Relaxed structures: amorphous P0.5Y0.5O1.45N0.36 on 4H-SiC

The learned potential PET-MAD made the insulator by melting and quenching. DFT then relaxed each cell, the stacks only partly.

A periodic stack with two interfaces, and hydrogen caps where the channel is cut (C120H24N16O60P18Si120Y18), relaxed in r2SCAN:
376
Lattice="9.2284 5.328 0 -9.2284 5.328 0 0 0 44.7327" pbc="T T T"
Si 1.491 2.661 0.005
Si 4.627 2.718 0.006
Si -4.602 2.683 0.064
Si -1.576 2.705 0.099
C -0.038 1.741 0.58
C 3.057 1.818 0.62
C 1.547 4.432 0.594
C -7.686 4.453 0.636
C -4.641 4.467 0.58
C -1.547 4.479 0.622
C 4.625 4.485 0.619
C 0.049 7.113 0.596
C -1.571 9.729 0.618
C -3.079 1.803 0.708
C -3.094 7.097 0.66
C 3.102 7.105 0.682
Si -0.006 1.766 2.498
Si 3.072 1.787 2.502
Si -7.689 4.443 2.503
Si -4.62 4.449 2.491
Si 1.544 4.443 2.492
Si -1.541 4.457 2.505
Si 4.616 4.454 2.501
Si -3.079 7.103 2.512
Si 0.011 7.11 2.486
Si 3.08 7.105 2.529
Si -1.547 9.76 2.498
Si -3.08 1.78 2.552
C -1.538 0.888 3.142
C 1.538 0.888 3.142
C -6.152 3.552 3.142
C -3.076 3.552 3.142
C 0 3.552 3.142
C 3.076 3.552 3.142
C 6.152 3.552 3.142
C -4.614 6.216 3.142
C -1.538 6.216 3.142
C 1.538 6.216 3.142
C 4.614 6.216 3.142
C 0 8.88 3.142
Si -1.538 0.888 5.036
Si 1.538 0.888 5.036
Si -6.152 3.552 5.036
Si -3.076 3.552 5.036
Si 0 3.552 5.036
Si 3.076 3.552 5.036
Si 6.152 3.552 5.036
Si -4.614 6.216 5.036
Si -1.538 6.216 5.036
Si 1.538 6.216 5.036
Si 4.614 6.216 5.036
Si 0 8.88 5.036
C -3.076 1.776 5.666
C 0 1.776 5.666
C 3.076 1.776 5.666
C -7.69 4.44 5.666
C -4.614 4.44 5.666
C -1.538 4.44 5.666
C 1.538 4.44 5.666
C 4.614 4.44 5.666
C 7.69 4.44 5.666
C -3.076 7.104 5.666
C 0 7.104 5.666
C 3.076 7.104 5.666
Si -3.076 1.776 7.554
Si 0 1.776 7.554
Si 3.076 1.776 7.554
Si -7.69 4.44 7.554
Si -4.614 4.44 7.554
Si -1.538 4.44 7.554
Si 1.538 4.44 7.554
Si 4.614 4.44 7.554
Si 7.69 4.44 7.554
Si -3.076 7.104 7.554
Si 0 7.104 7.554
Si 3.076 7.104 7.554
C 0 0 8.178
C -4.614 2.664 8.178
C -1.538 2.664 8.178
C 1.538 2.664 8.178
C 4.614 2.664 8.178
C -6.152 5.328 8.178
C -3.076 5.328 8.178
C 0 5.328 8.178
C 3.076 5.328 8.178
C 6.152 5.328 8.178
C -1.538 7.992 8.178
C 1.538 7.992 8.178
Si 0 0 10.071
Si -4.614 2.664 10.071
Si -1.538 2.664 10.071
Si 1.538 2.664 10.071
Si 4.614 2.664 10.071
Si -6.152 5.328 10.071
Si -3.076 5.328 10.071
Si 0 5.328 10.071
Si 3.076 5.328 10.071
Si 6.152 5.328 10.071
Si -1.538 7.992 10.071
Si 1.538 7.992 10.071
C -3.076 1.776 10.702
C 0 1.776 10.702
C 3.076 1.776 10.702
C -7.69 4.44 10.702
C -4.614 4.44 10.702
C -1.538 4.44 10.702
C 1.538 4.44 10.702
C 4.614 4.44 10.702
C 7.69 4.44 10.702
C -3.076 7.104 10.702
C 0 7.104 10.702
C 3.076 7.104 10.702
H -3.076 1.776 11.772
H 0 1.776 11.772
H 3.076 1.776 11.772
H -7.69 4.44 11.772
H -4.614 4.44 11.772
H -1.538 4.44 11.772
H 1.538 4.44 11.772
H 4.614 4.44 11.772
H 7.69 4.44 11.772
H -3.076 7.104 11.772
H 0 7.104 11.772
H 3.076 7.104 11.772
H -3.076 1.776 15.632
H 0 1.776 15.632
H 3.076 1.776 15.632
H -7.69 4.44 15.632
H -4.614 4.44 15.632
H -1.538 4.44 15.632
H 1.538 4.44 15.632
H 4.614 4.44 15.632
H 7.69 4.44 15.632
H -3.076 7.104 15.632
H 0 7.104 15.632
H 3.076 7.104 15.632
C -3.076 1.776 16.702
C 0 1.776 16.702
C 3.076 1.776 16.702
C -7.69 4.44 16.702
C -4.614 4.44 16.702
C -1.538 4.44 16.702
C 1.538 4.44 16.702
C 4.614 4.44 16.702
C 7.69 4.44 16.702
C -3.076 7.104 16.702
C 0 7.104 16.702
C 3.076 7.104 16.702
Si 0 0 17.333
Si -4.614 2.664 17.333
Si -1.538 2.664 17.333
Si 1.538 2.664 17.333
Si 4.614 2.664 17.333
Si -6.152 5.328 17.333
Si -3.076 5.328 17.333
Si 0 5.328 17.333
Si 3.076 5.328 17.333
Si 6.152 5.328 17.333
Si -1.538 7.992 17.333
Si 1.538 7.992 17.333
C 0 0 19.227
C -4.614 2.664 19.227
C -1.538 2.664 19.227
C 1.538 2.664 19.227
C 4.614 2.664 19.227
C -6.152 5.328 19.227
C -3.076 5.328 19.227
C 0 5.328 19.227
C 3.076 5.328 19.227
C 6.152 5.328 19.227
C -1.538 7.992 19.227
C 1.538 7.992 19.227
Si -3.076 1.776 19.85
Si 0 1.776 19.85
Si 3.076 1.776 19.85
Si -7.69 4.44 19.85
Si -4.614 4.44 19.85
Si -1.538 4.44 19.85
Si 1.538 4.44 19.85
Si 4.614 4.44 19.85
Si 7.69 4.44 19.85
Si -3.076 7.104 19.85
Si 0 7.104 19.85
Si 3.076 7.104 19.85
C -3.076 1.776 21.738
C 0 1.776 21.738
C 3.076 1.776 21.738
C -7.69 4.44 21.738
C -4.614 4.44 21.738
C -1.538 4.44 21.738
C 1.538 4.44 21.738
C 4.614 4.44 21.738
C 7.69 4.44 21.738
C -3.076 7.104 21.738
C 0 7.104 21.738
C 3.076 7.104 21.738
Si -1.538 0.888 22.368
Si 1.538 0.888 22.368
Si -6.152 3.552 22.368
Si -3.076 3.552 22.368
Si 0 3.552 22.368
Si 3.076 3.552 22.368
Si 6.152 3.552 22.368
Si -4.614 6.216 22.368
Si -1.538 6.216 22.368
Si 1.538 6.216 22.368
Si 4.614 6.216 22.368
Si 0 8.88 22.368
C -1.538 0.888 24.262
C 1.538 0.888 24.262
C -6.152 3.552 24.262
C -3.076 3.552 24.262
C 0 3.552 24.262
C 3.076 3.552 24.262
C 6.152 3.552 24.262
C -4.614 6.216 24.262
C -1.538 6.216 24.262
C 1.538 6.216 24.262
C 4.614 6.216 24.262
C 0 8.88 24.262
Si -3.072 1.773 24.879
Si 0.008 1.768 24.908
Si -7.7 4.447 24.939
Si -1.539 4.45 24.851
Si 1.541 4.437 24.899
Si 4.617 4.438 24.9
Si -4.615 4.451 24.917
Si -6.151 7.098 24.927
Si -3.078 7.101 24.902
Si 0.007 7.104 24.904
Si 3.074 7.104 24.857
Si -1.534 9.767 24.903
C -1.53 4.449 26.685
C 3.087 7.091 26.692
C 0.005 1.748 26.792
C -3.054 1.763 26.777
C -4.609 4.437 26.823
C 1.547 4.415 26.779
C 4.628 4.424 26.781
C -6.15 7.07 26.809
C -3.07 7.079 26.762
C 0.033 7.084 26.808
C -1.537 9.742 26.774
C 1.498 9.759 26.864
Si -1.51 2.697 27.285
Si 4.617 7.974 27.31
Si -3.049 5.33 27.443
Si 0.009 5.3 27.355
Si 3.085 5.314 27.403
Si 6.169 5.3 27.381
Si -4.608 7.976 27.449
Si -1.532 7.968 27.438
Si 1.586 7.97 27.39
Si 1.556 2.651 27.477
Si -6.167 5.318 27.556
Si 9.167 5.328 27.555
O -1.476 2.98 28.932
O -0.193 5.136 29.015
O 6.28 5.309 29.046
O 4.474 7.775 28.957
O -4.535 7.943 29.028
O -1.513 7.912 29.019
O 1.487 2.654 29.057
O -6.26 5.159 29.134
N 3.102 5.482 29.074
O 1.918 7.838 29.072
N -2.798 5.248 29.161
N 8.905 5.389 29.277
P 3.22 6.938 29.55
P -1.507 4.45 29.586
P 7.502 5.338 30.06
Y -3.072 7.456 30.437
Y 0.359 2.13 30.757
O -1.888 1.322 30.893
Y -7.097 4.195 30.938
O -1.243 4.099 31.036
O 3.389 7.261 31.005
N -1.996 9.49 31.148
Y -3.74 2.37 31.909
O -5.029 4.446 31.91
O -7.797 5.931 31.88
O -5.143 7.019 31.883
O -2.961 5.875 32.063
P -4.429 5.783 32.44
O 0.819 3.184 32.665
P 7.047 4.564 32.701
O 1.623 8.103 32.684
O 5.716 5.345 32.925
Y -0.92 4.263 33.404
O 8.2 5.238 33.376
O -2.402 8.444 33.355
Y 2.152 1.751 33.531
O -2.905 3.395 33.529
O 4.015 7.397 33.548
O -0.931 6.42 33.798
P 2.407 7.545 33.844
N -4.714 5.782 34.055
O 2.172 6.052 34.183
P -1.583 7.574 34.496
O 4.118 2.934 34.689
Y 4.263 5.309 34.685
O -0.654 2.257 34.926
O 2.463 8.543 34.999
Y -4.525 3.622 35.085
P -4.335 6.972 35.097
O -0.615 8.47 35.194
Y 8.812 5.287 35.542
O -7.613 6.14 35.49
N -2.79 7.151 35.493
O 6.507 5.671 35.888
N -0.469 4.42 36.161
P -1.051 2.904 36.26
N -2.661 2.938 36.42
P 1.039 4.886 36.434
O -4.875 6.426 36.446
N 4.312 6.86 36.371
O 1.981 3.684 36.72
P 5.864 6.806 36.736
Y 2.298 1.513 37.352
O -0.429 2.04 37.426
O -0.641 9.857 37.727
Y -3.045 6.812 37.962
O 5.524 3.559 38.115
O -0.876 6.585 38.287
O 5.971 6.599 38.258
O -4.921 3.765 38.463
Y 3.502 7.045 38.528
O -7.791 5.326 38.735
N 1.224 8.083 38.711
O 1.539 5.676 38.838
P 0.403 9.488 38.815
O -5.187 6.27 38.87
P 0.398 6.731 39.09
Y -1.326 1.02 39.364
P 5.267 4.058 39.532
P -4.7 4.895 39.468
O 3.898 4.752 39.6
N -3.206 5.264 39.933
O 6.319 5.019 40.089
N -0.329 9.556 40.229
O -3.731 8.178 40.486
O 0.079 6.44 40.59
O -5.621 4.674 40.704
O 3.187 7.103 40.943
O -2.69 2.12 41.018
O 2.499 2.659 41.015
O 0.233 3.617 40.958
Y 2.088 5.011 40.974
O 0.424 1.19 41.123
P 1.076 2.465 41.552
Y -7.666 4.47 41.579
Y -1.526 5.003 41.563
Y -4.743 6.584 41.718
Y -1.88 9.309 41.813
P -3.006 1.841 42.465
P 3.245 7.148 42.487
O -3.176 5.406 43.033
N 3.088 5.613 42.981
N 6.351 5.682 43.022
N 4.735 7.793 43.002
N 2.061 8.082 43.04
O 1.212 2.647 43.088
O 0.007 5.233 43.082
O -6.299 5.595 43.079
O -1.577 7.698 43.118
O -0.047 10.209 43.105
O -1.908 2.793 43.174
O 4.684 2.801 43.151
Si 0.016 5.345 44.673
Si -6.195 5.391 44.686
Si -3.104 5.369 44.671
Si 3.084 5.361 44.687
Si 6.169 5.387 44.727
Si -1.545 7.924 44.711
Si 1.614 8.021 44.707
Si -0.028 10.564 44.683

A periodic stack with two interfaces, and hydrogen caps where the channel is cut (C120H24N16O60P18Si120Y18), relaxed in r2SCAN:
376
Lattice="9.2284 5.328 0 -9.2284 5.328 0 0 0 45.4097" pbc="T T T"
Si -6.12 5.319 0.094
Si -3.099 5.357 0.082
Si -4.596 7.967 0.093
C -3.078 1.789 0.508
C 0.001 7.073 0.547
C 0.021 1.799 0.555
C 1.575 4.447 0.587
C 4.672 4.428 0.625
C -1.537 4.45 0.607
C 3.087 7.091 0.636
C -1.494 9.742 0.594
C -4.585 4.412 0.66
C -6.122 7.098 0.7
C -3.07 7.098 0.721
C 1.553 9.756 0.665
Si -3.08 1.78 2.478
Si 0.005 1.78 2.484
Si -4.609 4.429 2.535
Si -1.537 4.442 2.515
Si 1.546 4.443 2.495
Si 4.627 4.437 2.511
Si -6.149 7.104 2.545
Si 0 7.097 2.484
Si 3.078 7.103 2.51
Si -1.529 9.758 2.494
Si 1.537 9.764 2.521
Si -3.074 7.106 2.558
C -1.538 0.888 3.142
C 1.538 0.888 3.142
C -6.152 3.552 3.142
C -3.076 3.552 3.142
C 0 3.552 3.142
C 3.076 3.552 3.142
C 6.152 3.552 3.142
C -4.614 6.216 3.142
C -1.538 6.216 3.142
C 1.538 6.216 3.142
C 4.614 6.216 3.142
C 0 8.88 3.142
Si -1.538 0.888 5.036
Si 1.538 0.888 5.036
Si -6.152 3.552 5.036
Si -3.076 3.552 5.036
Si 0 3.552 5.036
Si 3.076 3.552 5.036
Si 6.152 3.552 5.036
Si -4.614 6.216 5.036
Si -1.538 6.216 5.036
Si 1.538 6.216 5.036
Si 4.614 6.216 5.036
Si 0 8.88 5.036
C -3.076 1.776 5.666
C 0 1.776 5.666
C 3.076 1.776 5.666
C -7.69 4.44 5.666
C -4.614 4.44 5.666
C -1.538 4.44 5.666
C 1.538 4.44 5.666
C 4.614 4.44 5.666
C 7.69 4.44 5.666
C -3.076 7.104 5.666
C 0 7.104 5.666
C 3.076 7.104 5.666
Si -3.076 1.776 7.554
Si 0 1.776 7.554
Si 3.076 1.776 7.554
Si -7.69 4.44 7.554
Si -4.614 4.44 7.554
Si -1.538 4.44 7.554
Si 1.538 4.44 7.554
Si 4.614 4.44 7.554
Si 7.69 4.44 7.554
Si -3.076 7.104 7.554
Si 0 7.104 7.554
Si 3.076 7.104 7.554
C 0 0 8.178
C -4.614 2.664 8.178
C -1.538 2.664 8.178
C 1.538 2.664 8.178
C 4.614 2.664 8.178
C -6.152 5.328 8.178
C -3.076 5.328 8.178
C 0 5.328 8.178
C 3.076 5.328 8.178
C 6.152 5.328 8.178
C -1.538 7.992 8.178
C 1.538 7.992 8.178
Si 0 0 10.071
Si -4.614 2.664 10.071
Si -1.538 2.664 10.071
Si 1.538 2.664 10.071
Si 4.614 2.664 10.071
Si -6.152 5.328 10.071
Si -3.076 5.328 10.071
Si 0 5.328 10.071
Si 3.076 5.328 10.071
Si 6.152 5.328 10.071
Si -1.538 7.992 10.071
Si 1.538 7.992 10.071
C -3.076 1.776 10.702
C 0 1.776 10.702
C 3.076 1.776 10.702
C -7.69 4.44 10.702
C -4.614 4.44 10.702
C -1.538 4.44 10.702
C 1.538 4.44 10.702
C 4.614 4.44 10.702
C 7.69 4.44 10.702
C -3.076 7.104 10.702
C 0 7.104 10.702
C 3.076 7.104 10.702
H -3.076 1.776 11.772
H 0 1.776 11.772
H 3.076 1.776 11.772
H -7.69 4.44 11.772
H -4.614 4.44 11.772
H -1.538 4.44 11.772
H 1.538 4.44 11.772
H 4.614 4.44 11.772
H 7.69 4.44 11.772
H -3.076 7.104 11.772
H 0 7.104 11.772
H 3.076 7.104 11.772
H -3.076 1.776 15.632
H 0 1.776 15.632
H 3.076 1.776 15.632
H -7.69 4.44 15.632
H -4.614 4.44 15.632
H -1.538 4.44 15.632
H 1.538 4.44 15.632
H 4.614 4.44 15.632
H 7.69 4.44 15.632
H -3.076 7.104 15.632
H 0 7.104 15.632
H 3.076 7.104 15.632
C -3.076 1.776 16.702
C 0 1.776 16.702
C 3.076 1.776 16.702
C -7.69 4.44 16.702
C -4.614 4.44 16.702
C -1.538 4.44 16.702
C 1.538 4.44 16.702
C 4.614 4.44 16.702
C 7.69 4.44 16.702
C -3.076 7.104 16.702
C 0 7.104 16.702
C 3.076 7.104 16.702
Si 0 0 17.333
Si -4.614 2.664 17.333
Si -1.538 2.664 17.333
Si 1.538 2.664 17.333
Si 4.614 2.664 17.333
Si -6.152 5.328 17.333
Si -3.076 5.328 17.333
Si 0 5.328 17.333
Si 3.076 5.328 17.333
Si 6.152 5.328 17.333
Si -1.538 7.992 17.333
Si 1.538 7.992 17.333
C 0 0 19.227
C -4.614 2.664 19.227
C -1.538 2.664 19.227
C 1.538 2.664 19.227
C 4.614 2.664 19.227
C -6.152 5.328 19.227
C -3.076 5.328 19.227
C 0 5.328 19.227
C 3.076 5.328 19.227
C 6.152 5.328 19.227
C -1.538 7.992 19.227
C 1.538 7.992 19.227
Si -3.076 1.776 19.85
Si 0 1.776 19.85
Si 3.076 1.776 19.85
Si -7.69 4.44 19.85
Si -4.614 4.44 19.85
Si -1.538 4.44 19.85
Si 1.538 4.44 19.85
Si 4.614 4.44 19.85
Si 7.69 4.44 19.85
Si -3.076 7.104 19.85
Si 0 7.104 19.85
Si 3.076 7.104 19.85
C -3.076 1.776 21.738
C 0 1.776 21.738
C 3.076 1.776 21.738
C -7.69 4.44 21.738
C -4.614 4.44 21.738
C -1.538 4.44 21.738
C 1.538 4.44 21.738
C 4.614 4.44 21.738
C 7.69 4.44 21.738
C -3.076 7.104 21.738
C 0 7.104 21.738
C 3.076 7.104 21.738
Si -1.538 0.888 22.369
Si 1.538 0.888 22.369
Si -6.152 3.552 22.369
Si -3.076 3.552 22.369
Si 0 3.552 22.369
Si 3.076 3.552 22.369
Si 6.152 3.552 22.369
Si -4.614 6.216 22.369
Si -1.538 6.216 22.369
Si 1.538 6.216 22.369
Si 4.614 6.216 22.369
Si 0 8.88 22.369
C -1.538 0.888 24.262
C 1.538 0.888 24.262
C -6.152 3.552 24.262
C -3.076 3.552 24.262
C 0 3.552 24.262
C 3.076 3.552 24.262
C 6.152 3.552 24.262
C -4.614 6.216 24.262
C -1.538 6.216 24.262
C 1.538 6.216 24.262
C 4.614 6.216 24.262
C 0 8.88 24.262
Si 1.54 4.443 24.849
Si -3.081 1.784 24.899
Si 0 1.78 24.918
Si 3.07 1.776 24.911
Si -7.702 4.447 24.904
Si -4.62 4.437 24.926
Si -1.54 4.425 24.896
Si 4.608 4.437 24.906
Si 7.694 4.442 24.877
Si -3.085 7.1 24.892
Si -0.004 7.106 24.872
Si 3.072 7.1 24.856
C 7.678 4.446 26.723
C 1.529 4.466 26.699
C 3.04 7.103 26.72
C -0.002 1.799 26.813
C 3.049 1.796 26.819
C -1.552 4.413 26.797
C -3.112 7.088 26.778
C -0.024 7.105 26.754
C 6.107 7.115 26.788
C 1.502 9.777 26.802
C -4.642 4.434 26.884
C 4.585 4.437 26.862
Si -0.014 5.326 27.306
Si 6.16 5.326 27.343
Si 1.5 8.002 27.31
Si 1.518 2.736 27.382
Si -3.062 5.318 27.392
Si 3.019 5.35 27.379
Si -4.631 7.966 27.434
Si -1.569 8.005 27.38
Si 4.548 7.952 27.403
Si -1.567 2.634 27.526
Si -6.215 5.349 27.508
Si 9.19 5.337 27.465
O 0.133 5.203 28.945
O -1.604 7.968 28.947
O 1.582 3.148 29.035
O -2.85 5.234 29.036
O 6.342 5.401 28.974
O 1.658 7.92 28.996
O -6.359 5.423 29.089
O 4.175 7.678 29.084
O -4.607 7.936 29.098
N -1.647 2.385 29.214
N 8.985 5.413 29.18
N 2.69 5.544 29.185
P 7.608 6.181 29.628
P 2.828 7.136 29.67
P 1.332 4.577 29.793
P -2.743 5.508 30.54
P -4.714 7.682 30.633
Y -7.645 5.96 30.78
O -4.143 6.185 30.858
Y -1.364 8.643 30.935
O -1.615 6.357 31.023
O 3.124 2.275 31.131
O 7.358 5.752 31.084
O 2.724 7.379 31.175
O 5.452 3.298 31.345
N 1.068 4.582 31.276
O -2.8 4.227 31.36
N 0.746 9.247 31.663
O 0.261 1.735 32.214
Y -0.658 3.667 32.227
O -6.054 4.348 32.232
P 2.04 8.644 32.26
Y 8.155 5.639 33.15
Y -4.118 4.86 33.285
N -1.625 8.742 33.273
O -4.46 6.772 33.648
O -2.282 2.432 33.695
O 5.659 5.679 33.703
N 1.918 7.829 33.666
Y 5.454 3.355 33.83
O -1.528 5.221 33.825
O 4.471 7.874 34.002
P 5.791 7.029 34.388
Y -0.421 7.451 34.425
P 3.045 7.814 34.847
O 8.267 5.793 35.339
O -3.44 4.666 35.42
P -1.979 5.11 35.357
O -6.175 3.777 35.639
O 3.044 6.553 35.664
O 6.315 4.174 35.9
O -1.755 6.499 35.914
O 5.869 6.966 35.904
O 3.507 3.322 35.985
O -1.061 4.076 35.989
P 7.747 4.62 36.23
O -0.458 8.839 36.219
O 1.158 2.258 36.393
Y -1.006 2.209 36.928
P 2.419 2.872 36.987
Y 4.476 5.087 37.023
Y -5.711 4.811 37.598
O 7.697 5.369 37.601
N 2.161 4.258 37.84
O -6.175 7.066 37.894
O -2.704 2.872 38.399
O -0.281 5.385 38.497
O 1.716 9.515 38.625
N 5.404 3.627 38.727
O 4.027 8.311 38.791
P 0.945 4.534 38.878
O -4.036 5.545 39.008
N 4.989 6.095 39.084
P -3.889 2.305 39.25
N 0.224 3.062 39.229
Y -0.309 9.998 39.292
Y -2.167 4.731 39.638
Y -4.849 7.385 39.777
P 5.522 4.718 39.853
Y 1.985 7.784 39.952
O 1.586 5.318 40.083
P 0.654 2.309 40.596
O -3.506 2.706 40.691
N 6.81 4.991 40.747
O 0.052 8.41 40.678
N 0.282 0.812 40.818
O 2.298 2.395 40.835
O 4.363 4.468 41.017
O -6.463 3.927 41.748
O -3.472 7.005 41.703
O -1.768 4.722 41.823
O 3.07 6.897 41.811
N 0.304 3.284 41.859
Y 2.358 4.423 42.1
Y 5.294 6.272 42.185
Y -1.054 9.441 42.313
Y -7.333 6.071 42.555
P -0.814 3.973 42.706
P 2.861 8.124 42.802
P -3.197 7.052 43.185
O 4.301 8.034 43.645
O -1.563 2.954 43.673
O -0.035 4.979 43.683
O 6.408 5.328 43.732
N -1.857 7.794 43.666
N 1.607 7.985 43.701
O 1.916 2.65 43.787
O -9.078 5.332 43.754
O 3.38 5.288 43.79
O -3.206 5.606 43.839
O -4.451 7.798 43.832
O -6.005 5.289 43.927
Si -1.523 2.698 45.372
Si 1.636 2.664 45.38
Si -9.176 5.319 45.392
Si 0.019 5.282 45.383
Si 3.154 5.319 45.389
Si 6.22 5.301 45.351
Si -1.57 7.944 45.378
Si 1.554 7.986 45.382
Si 4.556 8.007 45.384
